Relaxed structures: In0.5625Ga0.4375As0.9375P0.0625/In0.3125Al0.6875As0.9375P0.0625 on InP(001)

Each layer is strained to the substrate's lattice, and an alloy is one quasirandom cell.

A superlattice of the two layers (Al15As45Ga10In23P3), relaxed in r2SCAN:
96
Lattice="8.3226 0 0 0 8.3226 0 0 0 34.6434" pbc="T T T"
In 0.01 0.004 0.735
Ga 4.175 4.213 0.718
Ga 4.178 8.271 0.655
In 0.015 4.159 0.813
As 6.133 0.011 2.118
As 2.211 8.231 2.148
As 6.121 4.15 2.191
As 2.227 4.257 2.238
In 2.164 2.044 3.682
In 6.166 2.053 3.719
Ga 2.158 6.284 3.651
In 6.198 6.269 3.693
As 0.127 6.258 5.045
As 0.01 2.069 5.165
As 4.061 6.352 5.204
As 4.158 1.958 5.355
In 0.055 4.201 6.667
In 4.127 4.199 6.68
Ga 4.166 8.268 6.744
In 8.32 8.283 6.706
P 6.135 8.209 8.086
As 6.239 4.267 8.175
As 2.184 8.318 8.198
As 2.102 4.158 8.297
In 6.176 2.013 9.543
Ga 6.178 6.309 9.523
Ga 2.136 2.051 9.595
Ga 2.126 6.266 9.579
As 8.305 6.289 10.786
As 0.092 2.046 10.907
As 4.157 6.265 11.009
As 4.056 2.063 11.129
In 0.027 4.21 12.348
Ga 4.122 4.205 12.416
In 0.038 8.281 12.44
Ga 4.112 8.283 12.479
As 6.157 4.175 13.764
As 6.159 8.311 13.833
As 2.152 4.278 13.896
As 2.149 8.213 13.982
In 6.23 2.108 15.336
In 2.083 2.113 15.391
Ga 2.093 6.214 15.418
In 6.229 6.216 15.378
As 4.183 2.083 16.903
As 8.291 2.189 16.939
As 0.082 6.133 16.872
As 4.075 6.23 16.851
In 4.175 4.165 18.429
Al 8.311 4.175 18.388
In 4.173 8.306 18.412
In 8.306 8.306 18.365
As 1.975 4.081 19.833
As 2.069 0.081 19.914
As 6.344 4.197 19.916
As 6.248 8.296 19.996
Al 2.064 2.099 21.263
Al 6.257 2.099 21.268
In 2.096 6.222 21.339
Al 6.215 6.23 21.352
As 0.012 2.083 22.633
As 4.148 2.097 22.608
P 4.255 6.235 22.738
As 8.222 6.243 22.77
Al 0.002 0.034 24.024
Al 0.002 4.131 24.023
Al 4.162 4.178 23.985
Al 4.162 8.313 23.987
As 6.246 0.103 25.327
As 6.237 4.058 25.306
As 2.085 4.169 25.367
As 2.073 8.317 25.387
Al 2.063 2.095 26.741
Al 6.255 2.094 26.747
Al 2.055 6.23 26.764
In 6.269 6.23 26.764
As 4.167 2.08 28.02
As 8.309 2.174 28.139
As 4.061 6.248 28.148
As 0.1 6.149 28.265
In 4.168 0.047 29.642
In 4.166 4.12 29.633
In 8.312 0.034 29.691
Al 8.316 4.127 29.672
As 2.003 4.041 31.087
As 2.105 0.111 31.202
As 6.311 4.158 31.152
As 6.211 0 31.267
Al 2.101 2.109 32.573
Al 6.225 2.108 32.562
In 2.141 6.206 32.557
Al 6.181 6.211 32.567
As 0.009 2.105 33.85
As 8.224 6.22 33.89
As 4.156 2.112 33.971
P 4.26 6.213 34.004
